Relaxed point defects in MgB9N (R-3m)

Each is one defect in a periodic cell, named by the atoms that it adds and removes. Nearby atoms may have rearranged, and its site needn't be the most stable one. Unless it was free, the lattice is the bulk crystal's, which may come from another functional.

Ag in place of one Mg atom (AgB72Mg7N8, charge -1), relaxed in r2SCAN:
88
Lattice="-5.4778 -3.1626 6.6623 0 6.3252 6.6623 -5.4778 3.1626 -6.6623" pbc="T T T"
B -6.371 2.646 -5.321
B -4.579 2.645 -5.322
B -5.474 4.198 -5.323
B -7.369 2.068 -4.067
B -3.584 2.07 -4.063
B -5.475 5.347 -4.065
Ag -5.5 3.155 -2.871
N -5.476 3.161 -0.567
B -5.474 1.68 -0.31
B -6.758 3.904 -0.31
B -4.195 3.9 -0.307
B -9.499 0.838 0.315
B -6.93 0.834 0.328
B -4.022 0.836 0.324
B -1.451 0.837 0.319
B -8.218 3.065 0.327
B -2.737 3.064 0.327
B -6.763 5.584 0.324
B -4.19 5.581 0.328
B -5.479 7.808 0.319
N -8.217 1.579 0.667
N -2.737 1.578 0.667
N -5.477 6.325 0.667
B -4.593 -0.519 1.349
B -1.847 4.237 1.349
B -8.222 5.768 1.349
B -2.731 5.767 1.349
B -6.357 -0.518 1.352
B -5.476 1.015 1.357
B -9.104 4.238 1.352
B -7.336 4.236 1.357
B -3.614 4.236 1.36
B -7.325 -1.093 2.608
B -3.627 -1.092 2.61
B -5.477 2.155 2.607
B -10.085 3.689 2.608
B -6.349 3.664 2.608
B -4.605 3.665 2.606
B -0.869 3.688 2.61
B -8.236 6.889 2.609
B -2.717 6.89 2.607
Mg -8.314 1.522 2.765
Mg -2.657 1.533 2.765
Mg -5.477 6.425 2.764
Mg -5.477 -0.003 3.904
Mg -8.214 4.743 3.903
Mg -2.736 4.746 3.906
B -8.198 -0.594 4.06
B -2.753 -0.593 4.06
B -10.088 2.683 4.059
B -6.349 2.657 4.051
B -4.603 2.658 4.05
B -0.862 2.681 4.061
B -5.476 4.169 4.051
B -7.366 7.397 4.059
B -3.586 7.397 4.06
B -8.214 0.552 5.312
B -2.739 0.553 5.313
B -9.104 2.093 5.312
B -7.332 2.091 5.307
B -3.624 2.091 5.311
B -1.852 2.094 5.309
B -5.476 5.3 5.311
B -6.365 6.835 5.313
B -4.588 6.834 5.309
N -5.476 0 5.996
N -8.213 4.742 5.995
N -2.737 4.742 5.996
B -5.472 -1.484 6.333
B -6.761 0.743 6.336
B -4.192 0.74 6.34
B -8.214 3.258 6.337
B -2.736 3.258 6.337
B -9.498 5.485 6.333
B -6.93 5.483 6.34
B -4.022 5.486 6.337
B -1.454 5.484 6.335
B -6.759 2.421 6.979
B -4.194 2.418 6.982
B -5.478 4.643 6.982
N -5.477 3.161 7.319
Mg -5.476 3.159 9.405
B -5.476 1.032 10.708
B -7.321 4.226 10.707
B -3.631 4.227 10.708
B -5.476 2.143 11.972
B -6.357 3.67 11.971
B -4.594 3.669 11.967

Ag in place of one Mg atom (AgB72Mg7N8, charge +1), relaxed in r2SCAN:
88
Lattice="-5.4778 -3.1626 6.6623 0 6.3252 6.6623 -5.4778 3.1626 -6.6623" pbc="T T T"
B -6.375 2.645 -5.323
B -4.568 2.643 -5.319
B -5.473 4.212 -5.319
B -7.357 2.079 -4.067
B -3.591 2.08 -4.058
B -5.473 5.34 -4.061
Ag -5.473 3.168 -2.838
N -5.477 3.164 -0.55
B -5.467 1.677 -0.319
B -6.759 3.915 -0.319
B -4.177 3.913 -0.323
B -9.494 0.844 0.323
B -6.939 0.834 0.324
B -4.007 0.839 0.327
B -1.45 0.837 0.323
B -8.225 3.062 0.324
B -2.73 3.063 0.325
B -6.755 5.599 0.327
B -4.191 5.593 0.325
B -5.478 7.814 0.323
N -2.727 1.589 0.65
N -8.21 1.585 0.66
N -5.466 6.332 0.651
B -6.352 -0.507 1.348
B -4.58 -0.508 1.349
B -9.093 4.241 1.349
B -8.209 5.776 1.349
B -5.471 1.028 1.363
B -7.326 4.237 1.365
B -3.615 4.238 1.358
B -1.84 4.236 1.354
B -2.729 5.778 1.354
B -7.322 -1.079 2.608
B -3.624 -1.079 2.614
B -5.475 2.154 2.617
B -10.075 3.688 2.608
B -6.351 3.67 2.618
B -4.6 3.671 2.6
B -0.872 3.684 2.622
B -8.225 6.891 2.613
B -2.723 6.892 2.62
Mg -2.652 1.54 2.756
Mg -8.257 1.558 2.758
Mg -5.47 6.421 2.757
Mg -5.468 -0.009 3.912
Mg -2.746 4.74 3.915
Mg -8.222 4.758 3.911
B -4.589 2.662 4.04
B -5.467 4.183 4.042
B -8.191 -0.579 4.053
B -2.744 -0.583 4.052
B -10.075 2.683 4.051
B -6.34 2.664 4.06
B -0.858 2.68 4.063
B -7.355 7.404 4.05
B -3.585 7.404 4.064
B -8.202 0.555 5.309
B -2.733 0.551 5.31
B -9.098 2.107 5.309
B -7.326 2.094 5.314
B -3.615 2.102 5.309
B -1.841 2.102 5.313
B -5.464 5.305 5.309
B -6.366 6.845 5.309
B -4.579 6.841 5.312
N -5.472 0.005 6.013
N -8.21 4.747 6.013
N -2.732 4.748 6.001
B -5.461 -1.476 6.328
B -4.188 0.746 6.337
B -6.745 0.754 6.339
B -8.197 3.27 6.34
B -2.727 3.27 6.337
B -9.488 5.496 6.328
B -6.926 5.488 6.337
B -4.01 5.492 6.336
B -1.45 5.488 6.328
B -6.751 2.428 6.99
B -4.188 2.426 6.982
B -5.472 4.648 6.981
N -5.462 3.172 7.311
Mg -5.463 3.17 9.405
B -5.467 1.034 10.707
B -7.315 4.236 10.706
B -3.622 4.234 10.71
B -5.472 2.145 11.968
B -6.355 3.676 11.967
B -4.588 3.677 11.971

Ag in place of one Mg atom (AgB72Mg7N8, atomic moments summing to 0.8 μB), loosely relaxed in r2SCAN:
88
Lattice="-5.4778 -3.1626 6.6623 0 6.3252 6.6623 -5.4778 3.1626 -6.6623" pbc="T T T"
B -6.372 2.641 -5.32
B -4.579 2.641 -5.322
B -5.476 4.195 -5.322
B -7.363 2.069 -4.067
B -3.591 2.071 -4.064
B -5.475 5.336 -4.067
Ag -5.489 3.156 -2.828
N -5.48 3.156 -0.514
B -5.474 1.662 -0.306
B -6.771 3.907 -0.306
B -4.178 3.907 -0.311
B -9.501 0.835 0.317
B -6.94 0.828 0.329
B -4.012 0.829 0.326
B -1.452 0.832 0.32
B -8.227 3.056 0.328
B -2.729 3.057 0.326
B -6.76 5.591 0.326
B -4.192 5.587 0.327
B -5.479 7.807 0.32
N -8.218 1.575 0.667
N -2.735 1.578 0.663
N -5.475 6.323 0.663
B -6.359 -0.519 1.352
B -4.59 -0.519 1.351
B -5.476 1.014 1.368
B -9.102 4.233 1.353
B -7.334 4.231 1.368
B -3.619 4.23 1.364
B -1.847 4.231 1.35
B -8.217 5.765 1.351
B -2.734 5.767 1.35
B -7.329 -1.092 2.61
B -3.624 -1.089 2.612
B -5.478 2.15 2.616
B -10.085 3.68 2.61
B -6.351 3.663 2.618
B -4.603 3.664 2.609
B -0.873 3.676 2.614
B -8.23 6.888 2.61
B -2.726 6.888 2.612
Mg -8.296 1.53 2.761
Mg -2.663 1.533 2.759
Mg -5.476 6.417 2.758
Mg -5.478 -0.017 3.911
Mg -8.225 4.746 3.911
Mg -2.736 4.742 3.912
B -4.597 2.655 4.05
B -8.201 -0.592 4.058
B -2.749 -0.594 4.058
B -10.086 2.674 4.056
B -6.346 2.655 4.058
B -0.862 2.671 4.06
B -5.472 4.171 4.052
B -7.362 7.396 4.057
B -3.591 7.398 4.06
B -8.21 0.547 5.312
B -2.74 0.545 5.314
B -9.104 2.095 5.312
B -7.334 2.086 5.311
B -3.618 2.088 5.312
B -1.844 2.094 5.314
B -5.474 5.303 5.312
B -6.37 6.835 5.314
B -4.582 6.836 5.313
N -5.475 -0.003 6
N -8.213 4.74 6
N -2.737 4.74 5.999
B -5.472 -1.487 6.332
B -6.754 0.742 6.339
B -4.194 0.738 6.343
B -8.209 3.26 6.34
B -2.735 3.259 6.341
B -9.497 5.484 6.333
B -6.932 5.48 6.343
B -4.019 5.481 6.34
B -1.453 5.481 6.335
B -6.758 2.419 6.984
B -4.192 2.417 6.984
B -5.477 4.641 6.983
N -5.471 3.161 7.318
Mg -5.474 3.157 9.41
B -5.476 1.023 10.71
B -7.325 4.227 10.709
B -3.627 4.226 10.71
B -5.476 2.138 11.97
B -6.359 3.667 11.97
B -4.594 3.667 11.968
